Relaxed structures from a DFT study of an adatom of Sn on free-standing monolayer SnSe (puckered)

They can include metastable forms and reference structures, such as a clean host or a free molecule. Learned potentials proposed many of the starting structures, and made any amorphous part.

A slab (Se50Sn51, charge -2), relaxed in HSE06:
101
Lattice="20.9809 0 0 0 22.5508 0 0 0 19" pbc="T T F"
Sn 19.63 19.329 7.218
Se 18.613 15.788 7.505
Sn 0.002 13.492 7.714
Sn 16.994 18.089 7.665
Sn 16.795 13.619 7.754
Se 2.414 15.88 7.839
Sn 4.169 13.671 7.869
Sn 12.657 17.933 7.942
Sn 0.022 9.042 8.046
Se 18.876 11.639 8.01
Sn 8.483 13.333 7.999
Sn 12.683 13.498 8.002
Sn 16.791 9.019 8.065
Sn 4.207 9.078 8.107
Se 2.116 11.678 8.063
Se 14.53 15.897 8.083
Sn 4.303 17.93 8.054
Sn 8.458 18.066 8.054
Sn 12.547 0.173 8.187
Sn 16.633 0.395 8.239
Sn 8.334 9.144 8.168
Sn 12.58 9.067 8.17
Se 6.459 11.459 8.179
Se 14.59 11.47 8.197
Se 6.451 16.128 8.151
Se 10.513 16.181 8.162
Sn 8.35 0.076 8.268
Sn 0.071 4.586 8.313
Sn 4.207 4.579 8.319
Sn 8.321 4.616 8.298
Sn 16.755 4.63 8.267
Sn 12.427 4.732 8.261
Se 14.752 7.086 8.335
Se 18.92 7.153 8.326
Se 10.55 11.435 8.254
Se 10.492 20.787 8.304
Se 14.685 20.937 8.264
Se 14.649 2.788 8.441
Se 10.496 7.082 8.378
Se 2.118 7.183 8.359
Se 6.246 7.189 8.402
Se 6.26 20.744 8.436
Se 6.247 2.649 8.499
Se 18.969 2.72 8.5
Se 10.411 2.757 8.473
Sn 4.087 22.492 8.508
Sn 0.061 0.187 8.575
Se 2.141 2.714 8.647
Se 1.935 20.566 8.919
Se 18.813 21.194 8.968
Sn 0.135 18.157 9.348
Sn 18.881 15.871 10.148
Se 20.908 13.97 10.346
Se 16.773 18.379 10.41
Se 4.32 13.815 10.535
Se 16.84 13.969 10.455
Sn 1.918 15.997 10.476
Se 8.506 13.793 10.631
Se 12.638 18.394 10.605
Se 0 9.529 10.671
Se 16.836 9.479 10.699
Se 4.136 9.581 10.742
Sn 18.883 11.436 10.696
Sn 2.063 11.478 10.744
Se 12.571 13.807 10.682
Sn 14.665 15.737 10.728
Se 4.308 18.115 10.733
Se 8.463 18.387 10.726
Se 8.412 9.37 10.837
Sn 14.685 11.304 10.834
Sn 6.209 11.496 10.841
Sn 10.504 15.689 10.822
Sn 6.226 15.811 10.83
Sn 14.694 20.222 10.84
Se 8.404 0.391 10.939
Se 12.547 0.468 10.865
Se 16.66 0.708 10.914
Se 12.57 5.024 10.921
Se 16.859 4.961 10.937
Se 12.646 9.334 10.853
Sn 10.447 11.294 10.923
Sn 10.538 20.275 10.922
Se 4.202 5.041 10.96
Se 8.31 4.997 10.956
Se 0.036 5.053 10.955
Sn 2.125 6.943 11.035
Sn 14.594 6.915 11.001
Sn 18.916 6.928 11.005
Sn 10.381 6.962 11.032
Sn 6.24 20.071 11.035
Se 4.242 0.456 11.124
Sn 10.445 2.301 11.116
Sn 14.507 2.483 11.104
Sn 18.675 2.594 11.141
Sn 6.291 6.945 11.069
Sn 6.359 2.329 11.152
Se 0.142 0.57 11.268
Sn 2.236 2.436 11.322
Sn 18.274 20.403 11.515
Sn 1.768 20.857 11.593
Se 20.611 19.105 11.782

A slab (Se50Sn51, charge +2), relaxed in rev-vdW-DF2:
101
Lattice="21.3365 0 0 0 21.9672 0 0 0 19" pbc="T T F"
Sn 4.279 4.485 7.333
Sn 8.535 4.477 7.343
Sn 12.791 4.485 7.333
Sn 0.041 4.559 7.301
Sn 17.029 4.559 7.301
Sn 0.009 8.908 7.279
Sn 4.292 8.892 7.302
Sn 8.535 8.862 7.312
Sn 12.778 8.892 7.302
Sn 17.061 8.908 7.28
Sn 0.014 13.256 7.289
Sn 4.297 13.266 7.308
Sn 8.535 13.299 7.339
Sn 12.773 13.266 7.308
Sn 17.056 13.256 7.289
Sn 0.049 17.598 7.294
Sn 17.021 17.598 7.294
Sn 4.263 0.125 7.379
Sn 8.535 0.093 7.358
Sn 12.807 0.125 7.379
Sn 17.09 0.128 7.352
Sn 21.316 0.128 7.352
Se 19.203 6.972 7.444
Se 2.163 11.336 7.448
Se 14.907 11.336 7.448
Se 19.203 11.338 7.441
Sn 4.292 17.701 7.355
Sn 8.535 17.698 7.351
Sn 12.778 17.701 7.355
Se 19.203 20.149 7.429
Se 6.393 2.546 7.512
Se 10.677 2.546 7.512
Se 19.203 2.634 7.458
Se 6.407 6.925 7.476
Se 10.663 6.925 7.476
Se 2.152 6.963 7.45
Se 14.918 6.963 7.45
Se 6.42 11.338 7.482
Se 10.65 11.338 7.482
Se 2.155 15.728 7.486
Se 14.915 15.728 7.486
Se 19.203 15.718 7.462
Se 6.401 15.757 7.5
Se 10.669 15.757 7.5
Se 6.387 20.144 7.529
Se 10.683 20.144 7.529
Se 2.092 20.165 7.524
Se 14.978 20.165 7.524
Se 2.113 2.562 7.582
Se 14.957 2.562 7.582
Se 17.077 4.83 10.03
Se 21.329 4.83 10.03
Se 4.274 9.139 10.031
Se 8.535 9.127 10.041
Se 12.796 9.139 10.031
Se 0.008 9.16 10.002
Se 17.062 9.16 10.003
Se 0.02 13.504 10.014
Se 4.283 13.525 10.038
Se 12.787 13.525 10.038
Se 17.05 13.504 10.014
Sn 19.203 19.482 9.98
Se 4.24 0.387 10.107
Se 8.535 0.364 10.08
Se 12.83 0.387 10.107
Se 17.077 0.464 10.089
Se 21.329 0.464 10.089
Sn 19.203 2.817 10.135
Se 8.535 4.748 10.068
Se 4.26 4.776 10.058
Se 12.811 4.776 10.058
Se 8.535 13.546 10.064
Se 0.001 17.885 10.051
Se 8.535 17.933 10.078
Se 17.069 17.885 10.051
Se 4.249 17.958 10.074
Se 12.821 17.958 10.074
Sn 6.43 2.299 10.228
Sn 10.64 2.299 10.228
Sn 6.437 6.707 10.192
Sn 10.633 6.707 10.192
Sn 2.202 6.808 10.163
Sn 14.868 6.808 10.163
Sn 19.203 6.849 10.163
Sn 2.148 11.098 10.167
Sn 6.422 11.079 10.194
Sn 10.648 11.079 10.194
Sn 14.922 11.098 10.167
Sn 19.203 11.097 10.161
Sn 2.18 15.405 10.196
Sn 14.89 15.405 10.196
Sn 19.203 15.387 10.18
Sn 6.417 15.492 10.214
Sn 10.653 15.492 10.214
Sn 2.184 19.944 10.232
Sn 6.405 19.868 10.244
Sn 10.665 19.868 10.244
Sn 14.886 19.944 10.232
Sn 2.254 2.474 10.298
Sn 14.816 2.474 10.298
Sn 19.203 21.837 11.721

A slab (Se50Sn51, charge +1, net moment 1 μB), relaxed in rev-vdW-DF2:
101
Lattice="21.3365 0 0 0 21.9672 0 0 0 19" pbc="T T F"
Sn 21.329 0.077 7.101
Sn 4.293 4.517 7.221
Sn 4.288 8.879 7.243
Sn 21.334 8.878 7.237
Sn 17.036 13.248 7.249
Sn 21.329 13.232 7.231
Sn 4.282 13.252 7.239
Sn 21.301 17.568 7.165
Sn 8.544 0.1 7.297
Sn 12.823 0.092 7.324
Sn 4.303 0.185 7.297
Sn 0.012 4.523 7.299
Sn 8.551 4.48 7.288
Sn 12.804 4.471 7.3
Sn 17.053 4.497 7.257
Sn 8.554 8.876 7.253
Sn 12.786 8.866 7.258
Sn 17.053 8.879 7.258
Sn 8.551 13.277 7.27
Sn 12.792 13.294 7.284
Sn 4.289 17.64 7.277
Sn 8.55 17.716 7.306
Sn 12.804 17.696 7.31
Sn 17.048 17.666 7.331
Sn 17.096 0.125 7.366
Se 6.393 2.53 7.431
Se 10.669 2.529 7.429
Se 2.167 2.613 7.441
Se 10.671 6.909 7.409
Se 14.908 6.94 7.401
Se 2.142 6.953 7.38
Se 6.432 6.956 7.387
Se 19.188 6.953 7.39
Se 2.143 11.326 7.369
Se 6.435 11.337 7.381
Se 14.897 11.332 7.397
Se 19.182 11.321 7.373
Se 10.665 11.363 7.416
Se 2.154 15.705 7.374
Se 19.169 15.694 7.372
Se 6.384 15.764 7.426
Se 10.666 15.77 7.431
Se 14.948 15.753 7.434
Se 6.376 20.147 7.428
Se 2.069 20.174 7.386
Se 14.951 2.53 7.455
Se 19.193 2.589 7.496
Se 10.674 20.126 7.454
Se 14.971 20.137 7.474
Se 19.29 20.158 7.483
Se -0.001 0.702 9.802
Se 4.293 4.795 9.94
Se 21.328 13.487 9.949
Se 0.006 17.808 9.891
Se 4.216 0.349 10.007
Se 8.515 0.348 10.02
Se 12.809 0.353 10.041
Se 8.529 4.735 9.999
Se 12.798 4.735 10.016
Se 0.005 4.806 10.006
Se 17.049 4.792 9.974
Se 0 9.137 9.954
Se 4.283 9.146 9.958
Se 8.555 9.143 9.971
Se 12.785 9.136 9.977
Se 17.046 9.145 9.974
Se 4.285 13.505 9.959
Se 17.055 13.501 9.97
Se 8.525 13.558 9.995
Se 12.796 13.553 9.999
Se 12.814 17.931 10.032
Se 4.199 17.967 10.035
Se 8.509 17.957 10.022
Sn 2.115 19.65 9.967
Se 17.116 0.359 10.085
Sn 6.382 2.287 10.148
Sn 10.677 2.297 10.143
Sn 2.143 6.737 10.101
Sn 6.437 6.714 10.104
Sn 10.656 6.67 10.128
Sn 14.89 6.716 10.116
Sn 19.207 6.743 10.108
Sn 2.143 11.068 10.086
Sn 6.411 11.071 10.097
Sn 10.678 11.071 10.129
Sn 14.919 11.079 10.113
Sn 19.189 11.067 10.092
Sn 2.114 15.395 10.09
Sn 6.419 15.427 10.13
Sn 19.185 15.409 10.086
Sn 10.681 15.494 10.141
Sn 14.946 15.472 10.149
Se 17.093 17.899 10.066
Sn 6.44 19.961 10.138
Sn 14.926 2.288 10.172
Sn 2.255 2.467 10.167
Sn 19.045 2.49 10.21
Sn 19.225 19.818 10.187
Sn 10.671 19.86 10.169
Sn 14.939 19.861 10.182
Sn 0.423 21.091 11.899

A slab (Se50Sn51), relaxed in rev-vdW-DF2:
101
Lattice="21.3365 0 0 0 21.9672 0 0 0 19" pbc="T T F"
Sn 21.316 0.059 7.126
Sn 4.32 4.525 7.165
Sn 4.307 8.872 7.198
Sn 8.592 8.879 7.182
Sn 12.778 8.868 7.217
Sn 17.05 8.88 7.241
Sn 21.331 8.883 7.215
Sn 4.284 13.265 7.221
Sn 8.543 13.28 7.229
Sn 12.783 13.297 7.239
Sn 8.54 0.1 7.328
Sn 4.264 0.184 7.329
Sn 12.835 4.437 7.303
Sn 0.035 4.515 7.302
Sn 8.558 4.465 7.269
Sn 17.049 4.484 7.274
Se 10.687 6.892 7.347
Se 2.141 6.959 7.321
Se 6.443 6.956 7.316
Se 2.138 11.331 7.332
Se 6.421 11.347 7.3
Se 10.636 11.336 7.325
Se 14.903 11.338 7.342
Se 19.182 11.325 7.347
Sn 21.328 13.249 7.257
Sn 17.03 13.261 7.257
Sn 21.283 17.599 7.328
Sn 4.27 17.664 7.333
Sn 8.539 17.738 7.322
Sn 12.801 17.696 7.335
Sn 12.858 0.083 7.386
Se 6.4 2.508 7.409
Se 10.679 2.508 7.422
Se 2.202 2.644 7.449
Se 14.904 6.938 7.36
Se 19.182 6.955 7.36
Se 2.133 15.72 7.426
Se 14.911 15.709 7.389
Se 19.172 15.693 7.425
Se 6.373 15.77 7.4
Se 10.655 15.791 7.391
Sn 17.018 17.641 7.396
Se 6.36 20.153 7.447
Sn 17.185 0.065 7.524
Se 14.97 2.494 7.499
Se 19.184 2.601 7.508
Se 10.679 20.12 7.465
Se 14.997 20.128 7.542
Se 2.041 20.158 7.473
Se 19.38 20.17 7.879
Se 0.078 0.852 9.753
Se 4.328 4.833 9.874
Se 0.005 9.136 9.931
Se 4.297 9.146 9.909
Se 8.559 9.14 9.886
Se 12.779 9.143 9.927
Se 4.314 13.471 9.941
Se 12.731 13.489 9.935
Se 4.226 0.378 10.028
Se 8.519 0.353 10.043
Se 8.542 4.75 9.967
Se 12.792 4.753 10.004
Se 17.043 4.809 9.983
Se 0.017 4.851 10
Sn 6.466 6.746 10.035
Sn 2.173 6.757 10.043
Se 17.031 9.154 9.951
Sn 2.152 11.063 10.044
Sn 6.438 11.061 10.018
Sn 10.7 11.117 10.048
Se 8.513 13.546 9.951
Se 17.05 13.473 9.977
Se 21.331 13.458 9.978
Se 8.497 17.949 10.037
Se 12.805 0.348 10.093
Sn 6.377 2.3 10.13
Sn 10.688 2.292 10.139
Sn 10.661 6.686 10.07
Sn 14.887 6.732 10.075
Sn 19.211 6.763 10.078
Sn 14.899 11.095 10.058
Sn 19.189 11.071 10.061
Sn 2.155 15.345 10.13
Sn 6.414 15.445 10.098
Sn 19.163 15.375 10.128
Sn 10.682 15.452 10.096
Sn 14.984 15.528 10.127
Se 0.057 17.684 10.077
Se 16.954 17.72 10.1
Se 12.794 17.906 10.061
Se 4.204 17.957 10.08
Sn 2.039 19.633 10.064
Se 17.127 0.394 10.213
Sn 14.956 2.279 10.222
Sn 2.287 2.518 10.202
Sn 19.074 2.519 10.228
Sn 14.967 19.773 10.239
Sn 6.415 19.944 10.155
Sn 10.667 19.86 10.174
Sn 19.449 19.726 10.579
Sn 0.43 21.266 11.874

A slab (Se50Sn51, charge -1, net moment 1 μB), relaxed in rev-vdW-DF2:
101
Lattice="21.3365 0 0 0 21.9672 0 0 0 19" pbc="T T F"
Sn 0.002 0.026 7.068
Sn 4.309 4.497 7.198
Sn 17.03 4.497 7.198
Sn 0.001 8.894 7.218
Sn 4.3 8.877 7.212
Sn 8.582 8.869 7.171
Sn 12.756 8.869 7.171
Sn 17.04 8.877 7.212
Sn 8.549 13.278 7.214
Sn 12.79 13.277 7.213
Sn 8.522 4.429 7.27
Sn 12.817 4.43 7.27
Sn 0.002 4.498 7.291
Se 6.434 6.945 7.3
Se 10.668 6.877 7.288
Se 14.905 6.945 7.299
Se 2.143 6.961 7.31
Se 19.196 6.961 7.31
Se 2.142 11.339 7.336
Se 6.417 11.343 7.284
Se 10.67 11.308 7.262
Se 14.92 11.341 7.283
Se 19.197 11.339 7.335
Sn 0.001 13.28 7.308
Sn 4.294 13.277 7.265
Sn 17.043 13.276 7.265
Sn 8.534 17.705 7.336
Sn 12.804 17.705 7.335
Sn 4.167 0.092 7.449
Sn 8.495 0.074 7.369
Sn 12.844 0.073 7.369
Sn 17.171 0.094 7.448
Se 6.376 2.48 7.436
Se 10.669 2.493 7.397
Se 14.961 2.48 7.436
Se 2.192 2.626 7.447
Se 19.148 2.625 7.447
Se 6.41 15.725 7.381
Se 14.929 15.725 7.38
Se 10.669 15.781 7.366
Sn 4.291 17.65 7.422
Sn 17.047 17.649 7.422
Se 2.142 15.711 7.472
Se 19.196 15.709 7.472
Sn 0 17.637 7.51
Se 6.342 20.12 7.502
Se 10.669 20.112 7.457
Se 14.997 20.119 7.502
Se 1.982 20.166 7.764
Se 19.357 20.168 7.761
Se 0.001 0.901 9.663
Se 4.316 4.821 9.904
Se 17.024 4.821 9.904
Se 0.002 9.138 9.931
Se 4.301 9.148 9.918
Se 8.56 9.126 9.871
Se 12.778 9.124 9.871
Se 17.037 9.147 9.918
Se 8.576 13.471 9.913
Se 12.763 13.471 9.912
Se 8.543 4.751 9.961
Se 12.795 4.751 9.962
Se 0.001 4.857 9.986
Sn 6.465 6.745 10.016
Sn 10.669 6.693 10.014
Sn 14.873 6.745 10.015
Sn 2.161 6.756 10.028
Sn 19.179 6.756 10.029
Sn 2.152 11.076 10.044
Sn 6.455 11.08 10.001
Sn 10.669 11.148 9.993
Sn 14.884 11.079 10.001
Sn 19.186 11.075 10.043
Se 0 13.46 10.027
Se 4.316 13.453 9.981
Se 17.022 13.451 9.981
Se 8.528 0.347 10.074
Se 12.811 0.347 10.074
Se 4.212 0.387 10.141
Se 17.127 0.387 10.139
Sn 10.669 2.285 10.117
Sn 10.669 15.4 10.066
Sn 6.368 15.523 10.11
Sn 14.971 15.521 10.109
Se 4.37 17.74 10.135
Se 16.968 17.74 10.135
Se 8.535 17.912 10.057
Se 12.803 17.911 10.056
Sn 6.369 2.283 10.158
Sn 14.97 2.283 10.157
Sn 2.255 2.506 10.199
Sn 19.084 2.507 10.198
Sn 2.188 15.375 10.171
Sn 19.148 15.375 10.171
Sn 6.384 19.802 10.204
Sn 14.954 19.801 10.204
Sn 10.67 19.866 10.162
Se -0.001 17.638 10.262
Sn 1.94 19.723 10.455
Sn 19.395 19.725 10.453
Sn 0.001 21.495 11.932

A slab (Se50Sn51, charge -2), relaxed in rev-vdW-DF2:
101
Lattice="21.3365 0 0 0 21.9672 0 0 0 19" pbc="T T F"
Sn 19.709 19.019 7.129
Se 2.448 15.395 7.842
Sn 4.275 13.258 8.091
Sn 21.309 13.171 8.172
Sn 4.292 17.579 8.173
Se 2.128 11.263 8.328
Sn 8.604 13.167 8.329
Se 6.464 15.729 8.312
Sn 8.574 17.697 8.32
Sn 17.231 17.689 8.305
Sn 8.536 0.09 8.443
Sn 16.972 0.325 8.443
Sn 0.007 8.862 8.399
Sn 4.322 8.851 8.381
Sn 8.547 8.95 8.437
Se 6.585 11.171 8.406
Se 19.195 11.236 8.41
Sn 12.895 13.322 8.365
Sn 17.04 13.268 8.38
Se 14.906 15.526 8.392
Se 19.109 15.478 8.425
Se 10.731 15.751 8.402
Sn 12.874 17.641 8.357
Se 6.402 20.125 8.437
Sn 4.152 0.016 8.485
Sn 12.849 0.134 8.465
Sn 0.036 0.214 8.539
Sn 0.036 4.521 8.536
Sn 4.311 4.493 8.493
Sn 8.53 4.488 8.488
Sn 12.713 4.576 8.538
Se 2.181 6.927 8.525
Se 6.426 6.915 8.538
Sn 12.777 8.876 8.49
Sn 17.047 8.863 8.465
Se 10.706 11.244 8.505
Se 14.903 11.21 8.509
Se 10.726 20.118 8.469
Se 15.015 20.196 8.509
Se 6.414 2.506 8.556
Se 10.661 2.543 8.583
Se 19.229 2.633 8.646
Sn 17.048 4.543 8.56
Se 10.7 6.852 8.607
Se 14.936 6.908 8.597
Se 19.208 6.907 8.57
Se 2.178 2.577 8.679
Se 14.909 2.604 8.668
Se 1.997 20.071 8.666
Sn 21.334 17.399 8.929
Se 19.167 20.626 9.19
Sn 1.972 15.612 10.546
Se 4.285 13.486 10.798
Se 0.028 13.502 10.874
Se 4.188 17.825 10.907
Se 8.551 13.551 11.019
Sn 6.308 15.473 11.023
Se 8.538 17.887 11.029
Se 17.203 17.976 11.049
Se 0.044 9.148 11.098
Se 4.289 9.199 11.075
Sn 19.229 11.091 11.13
Sn 2.167 11.161 11.055
Sn 6.357 11.186 11.107
Se 12.805 13.518 11.091
Se 17.047 13.456 11.107
Sn 14.912 15.445 11.106
Sn 19.173 15.371 11.139
Sn 10.648 15.481 11.112
Se 12.883 17.905 11.064
Sn 6.296 19.759 11.121
Se 4.29 0.296 11.18
Se 8.539 0.264 11.161
Se 12.785 0.324 11.182
Se 16.996 0.514 11.178
Se 8.501 4.717 11.203
Se 0.057 4.799 11.243
Se 4.325 4.774 11.197
Sn 2.19 6.731 11.241
Sn 6.434 6.73 11.249
Se 8.548 9.112 11.16
Se 12.773 9.112 11.21
Se 17.097 9.148 11.17
Sn 10.623 11.075 11.209
Sn 14.896 11.067 11.21
Sn 10.674 19.832 11.164
Sn 15.023 19.841 11.198
Se 0.113 0.454 11.31
Sn 10.635 2.244 11.28
Sn 6.404 2.26 11.253
Sn 19.192 2.35 11.341
Se 12.775 4.764 11.254
Se 17.086 4.786 11.274
Sn 10.589 6.726 11.302
Sn 14.882 6.696 11.307
Sn 19.227 6.736 11.284
Sn 2.218 2.332 11.398
Sn 14.846 2.361 11.37
Sn 2.005 19.952 11.379
Se 21.077 18.222 11.538
Sn 19.026 19.961 11.871
